Relaxed surfaces of NbN (P63/mmc)

Miller indices refer to the conventional cell with roughly a = 3.0 Å, c = 5.5 Å. A slab's termination, or an adsorbate's site, needn't be the most stable one. Unless it was free, the lattice is the bulk crystal's, which may come from another functional.

A (10-10) slab (12 N and 12 Nb atoms), relaxed in r2SCAN:
24
Lattice="2.9698 0 0 0 5.5804 0 0 0 29.354" pbc="T T F"
Nb 0 4.185 7.578
N 1.485 2.809 8.263
N 1.485 5.561 8.263
Nb 0 1.395 9.049
Nb 1.485 4.185 10.018
N 0 0.013 10.812
N 0 2.777 10.812
Nb 1.485 1.395 11.652
Nb 0 4.185 12.56
N 1.485 0.005 13.389
N 1.485 2.785 13.389
Nb 0 1.395 14.234
Nb 1.485 4.185 15.12
N 0 2.795 15.965
N 0 5.575 15.965
Nb 1.485 1.395 16.794
Nb 0 4.185 17.702
N 1.485 2.803 18.542
N 1.485 5.567 18.542
Nb 0 1.395 19.336
Nb 1.485 4.185 20.305
N 0 0.019 21.091
N 0 2.771 21.091
Nb 1.485 1.395 21.776

A (10-11) slab (28 N and 28 Nb atoms), relaxed in r2SCAN:
56
Lattice="5.9395 0 0 1.4849 6.1445 0 0 0 31.1302" pbc="T T F"
N 7.418 6.131 7.623
Nb 1.495 4.241 8.388
N 2.959 2.54 8.474
N 5.96 2.623 8.514
Nb 4.44 4.085 8.55
Nb 1.435 0.926 8.725
Nb 4.47 0.892 8.725
N 2.952 5.076 9.756
N 5.948 5.085 9.755
Nb 2.955 3.07 10.706
Nb 5.957 3.078 10.709
N 1.483 1.466 10.869
N 4.454 1.46 10.872
Nb 1.484 5.978 11.09
Nb 4.455 5.991 11.074
N 1.484 3.999 12.062
N 4.452 3.996 12.069
Nb 1.487 2.002 13.038
Nb 4.453 2.005 13.035
N 2.969 0.379 13.228
N 5.94 0.383 13.233
Nb 2.972 4.903 13.418
Nb 5.935 4.901 13.42
N 2.968 2.916 14.397
N 5.941 2.916 14.397
Nb 2.971 0.931 15.37
Nb 5.939 0.93 15.372
N 2.971 5.45 15.566
N 5.938 5.448 15.564
Nb 1.485 3.824 15.759
Nb 4.454 3.823 15.76
N 1.483 1.838 16.733
N 4.456 1.838 16.733
Nb 2.975 5.997 17.71
Nb 5.937 5.995 17.712
N 1.484 4.371 17.897
N 4.455 4.375 17.902
Nb 2.971 2.748 18.096
Nb 5.938 2.752 18.092
N 2.972 0.757 19.061
N 5.94 0.755 19.068
Nb 1.486 4.92 20.04
Nb 4.454 4.908 20.057
N 2.97 3.293 20.258
N 5.941 3.287 20.261
Nb 1.468 1.675 20.422
Nb 4.469 1.683 20.424
N 2.962 5.813 21.376
N 5.957 5.822 21.374
Nb 5.989 3.828 22.405
Nb 2.954 3.861 22.405
Nb 2.984 0.668 22.581
N 1.464 2.13 22.616
Nb 5.929 0.513 22.743
N 4.465 2.214 22.657
N 1.491 4.767 23.507

A (20-21) slab (36 N and 36 Nb atoms), relaxed in r2SCAN:
72
Lattice="5.9395 0 0 1.4849 11.4533 0 0 0 26.0579" pbc="T T F"
N 0 0 7.648
Nb 1.492 4.189 7.666
Nb 4.447 4.189 7.662
N 2.97 2.662 8.001
N 5.939 2.737 8.021
Nb 1.455 1.12 8.552
Nb 4.485 1.119 8.552
N 2.973 5.399 8.622
N 5.936 5.405 8.618
Nb 1.485 9.776 8.781
Nb 4.454 9.694 8.959
N 2.95 8.191 9.233
N 5.96 8.193 9.234
Nb 1.484 6.647 9.682
Nb 4.454 6.627 9.686
Nb 2.97 3.669 10.04
Nb 5.94 3.68 10.043
N 2.953 10.875 9.955
N 5.956 10.875 9.955
N 1.482 2.13 10.524
N 4.457 2.131 10.524
Nb 2.969 0.591 11.044
Nb 5.94 0.584 11.068
N 1.488 4.882 11.116
N 4.452 4.882 11.12
Nb 2.956 9.116 11.294
Nb 5.953 9.116 11.293
N 1.485 7.577 11.752
N 4.454 7.576 11.753
Nb 2.971 6.041 12.239
Nb 5.938 6.039 12.245
N 1.484 10.29 12.426
N 4.456 10.287 12.436
Nb 1.482 3.113 12.522
Nb 4.457 3.112 12.522
N 2.97 1.559 13.024
N 5.94 1.568 13.034
Nb 1.488 0.015 13.536
Nb 4.452 0.016 13.536
N 2.971 4.291 13.631
N 5.938 4.294 13.622
Nb 1.483 8.54 13.818
Nb 4.456 8.542 13.813
N 2.969 7.004 14.306
N 5.94 7.005 14.305
Nb 1.498 5.466 14.764
Nb 4.441 5.465 14.765
N 2.966 9.699 14.942
N 5.943 9.699 14.938
Nb 2.969 2.544 14.989
Nb 5.94 2.537 15.014
N 1.488 0.998 15.534
N 4.452 0.997 15.533
Nb 1.485 10.912 16.018
Nb 4.454 10.901 16.015
N 1.502 3.706 16.103
N 4.438 3.706 16.103
Nb 2.971 7.934 16.376
Nb 5.94 7.954 16.372
N 1.505 6.39 16.825
N 4.434 6.388 16.824
Nb 5.94 4.887 17.099
Nb 2.969 4.805 17.277
N 1.482 9.182 17.436
N 4.458 9.176 17.44
Nb 1.514 2.008 17.506
Nb 4.425 2.009 17.506
N 2.97 0.39 18.037
N 5.939 0.466 18.057
N 2.97 3.128 18.409
Nb 2.963 10.392 18.392
Nb 5.947 10.392 18.396

A (20-23) slab (40 N and 40 Nb atoms), relaxed in r2SCAN:
80
Lattice="5.9395 0 0 1.4849 13.5681 0 0 0 25.3578" pbc="T T F"
N 1.484 13.531 7.617
N 2.952 9.854 7.866
N 5.956 9.852 7.867
Nb 1.488 8.169 8.002
Nb 4.452 8.176 8.008
Nb 1.486 11.518 8.048
Nb 4.453 11.317 8.159
N 1.489 6.116 8.491
N 4.451 6.112 8.5
Nb 1.451 0.694 8.837
Nb 4.488 0.696 8.839
N 2.969 2.367 8.885
N 5.939 2.444 8.93
Nb 1.501 4.012 9.11
Nb 4.438 4.015 9.109
N 2.959 12.123 9.514
N 5.95 12.124 9.514
Nb 2.971 6.658 9.965
Nb 5.94 6.657 9.959
N 4.455 8.348 10.061
N 1.485 8.357 10.055
Nb 2.956 9.971 10.141
Nb 5.952 9.971 10.142
N 2.971 4.588 10.597
N 5.939 4.595 10.599
N 1.483 0.858 11.037
N 4.457 0.857 11.036
Nb 1.486 12.779 10.974
Nb 4.454 12.795 10.959
Nb 2.969 2.471 11.147
Nb 5.94 2.485 11.147
N 4.456 10.65 11.626
N 1.484 10.656 11.619
Nb 1.486 5.248 12.102
Nb 4.455 5.248 12.104
N 2.968 6.882 12.195
N 5.942 6.88 12.186
Nb 1.489 8.501 12.267
Nb 4.45 8.502 12.266
N 1.486 3.128 12.68
N 4.453 3.127 12.678
Nb 2.974 11.322 13.092
Nb 5.936 11.323 13.091
N 1.482 12.944 13.172
N 4.456 12.941 13.162
Nb 1.484 1.007 13.254
Nb 4.453 1.007 13.255
N 2.968 9.174 13.732
N 5.941 9.168 13.739
Nb 2.97 3.784 14.211
Nb 5.939 3.771 14.21
N 1.483 5.398 14.321
N 4.457 5.398 14.321
Nb 2.97 7.028 14.398
Nb 5.938 7.044 14.384
N 2.968 1.667 14.76
N 5.94 1.661 14.758
Nb 1.473 9.852 15.216
Nb 4.468 9.853 15.217
N 2.969 11.476 15.297
N 5.94 11.467 15.303
Nb 1.485 13.167 15.399
Nb 4.454 13.165 15.393
N 1.475 7.7 15.843
N 4.465 7.701 15.844
Nb 1.501 2.241 16.249
Nb 4.438 2.243 16.247
N 5.94 3.812 16.428
N 2.97 3.889 16.473
Nb 1.451 5.56 16.519
Nb 4.489 5.561 16.521
N 1.488 0.144 16.858
N 4.45 0.14 16.867
Nb 2.971 8.506 17.198
Nb 5.938 8.306 17.31
Nb 2.972 11.648 17.35
Nb 5.936 11.655 17.356
N 1.468 9.971 17.491
N 4.472 9.97 17.492
N 5.941 6.293 17.741
